Relaxed crystal structures

Rh5Ga2Al (Pbam), relaxed in r2SCAN:
{"group": "Pbam", "cell": {"a": 5.223, "b": 10.09, "c": 4.141}, "sites": [["Rh", "2a", 0, 0, 0], ["Rh", "4g", 0.1435, 0.2698, 0], ["Rh", "4h", 0.1654, 0.6135, 0.5], ["Ga", "4h", 0.1506, 0.8684, 0.5], ["Al", "2c", 0, 0.5, 0]]}

Ti2Rh5Sn (Pbam), relaxed in r2SCAN:
{"group": "Pbam", "cell": {"a": 5.465, "b": 10.821, "c": 3.997}, "sites": [["Ti", "4g", 0.183, 0.1427, 0], ["Rh", "2b", 0, 0, 0.5], ["Rh", "4g", 0.218, 0.3795, 0], ["Rh", "4h", 0.0501, 0.7491, 0.5], ["Sn", "2d", 0, 0.5, 0.5]]}

Sc2Rh5Sn (Pbam), relaxed in r2SCAN:
{"group": "Pbam", "cell": {"a": 5.51, "b": 10.941, "c": 4.139}, "sites": [["Sc", "4g", 0.1857, 0.14, 0], ["Rh", "2b", 0, 0, 0.5], ["Rh", "4g", 0.2018, 0.3845, 0], ["Rh", "4h", 0.0593, 0.752, 0.5], ["Sn", "2d", 0, 0.5, 0.5]]}

Ti2VRh5 (Pbam), relaxed in r2SCAN:
{"group": "Pbam", "cell": {"a": 5.349, "b": 10.414, "c": 4.045}, "sites": [["Ti", "4g", 0.165, 0.3559, 0], ["V", "2b", 0, 0, 0.5], ["Rh", "2d", 0, 0.5, 0.5], ["Rh", "4g", 0.1858, 0.1044, 0], ["Rh", "4h", 0.0924, 0.7658, 0.5]]}

Rh5Al2Si (Pbam), relaxed in r2SCAN:
{"group": "Pbam", "cell": {"a": 5.224, "b": 10.016, "c": 4.054}, "sites": [["Rh", "2a", 0, 0, 0], ["Rh", "4g", 0.1324, 0.2743, 0], ["Rh", "4h", 0.1647, 0.6074, 0.5], ["Al", "4h", 0.1388, 0.862, 0.5], ["Si", "2c", 0, 0.5, 0]]}

V2Rh5Si (Pbam), relaxed in r2SCAN:
{"group": "Pbam", "cell": {"a": 5.308, "b": 10.336, "c": 3.891}, "sites": [["V", "4g", 0.1729, 0.143, 0], ["Rh", "2b", 0, 0, 0.5], ["Rh", "4g", 0.184, 0.3964, 0], ["Rh", "4h", 0.0765, 0.7382, 0.5], ["Si", "2d", 0, 0.5, 0.5]]}

Rh5Ge2Si (Pbam), relaxed in r2SCAN:
{"group": "Pbam", "cell": {"a": 5.457, "b": 10.341, "c": 3.921}, "sites": [["Rh", "2a", 0, 0, 0], ["Rh", "4g", 0.1526, 0.2878, 0], ["Rh", "4h", 0.1632, 0.6039, 0.5], ["Ge", "4h", 0.0947, 0.845, 0.5], ["Si", "2c", 0, 0.5, 0]]}

Rh5Ga2Ge (Pbam), relaxed in r2SCAN:
{"group": "Pbam", "cell": {"a": 5.313, "b": 10.163, "c": 4.088}, "sites": [["Rh", "2a", 0, 0, 0], ["Rh", "4g", 0.1394, 0.2728, 0], ["Rh", "4h", 0.165, 0.6079, 0.5], ["Ga", "4h", 0.1307, 0.8583, 0.5], ["Ge", "2c", 0, 0.5, 0]]}

Rh5Ga2Si (Pbam), relaxed in r2SCAN:
{"group": "Pbam", "cell": {"a": 5.276, "b": 10.071, "c": 4.055}, "sites": [["Rh", "2a", 0, 0, 0], ["Rh", "4g", 0.1355, 0.276, 0], ["Rh", "4h", 0.1629, 0.6057, 0.5], ["Ga", "4h", 0.1322, 0.8591, 0.5], ["Si", "2c", 0, 0.5, 0]]}
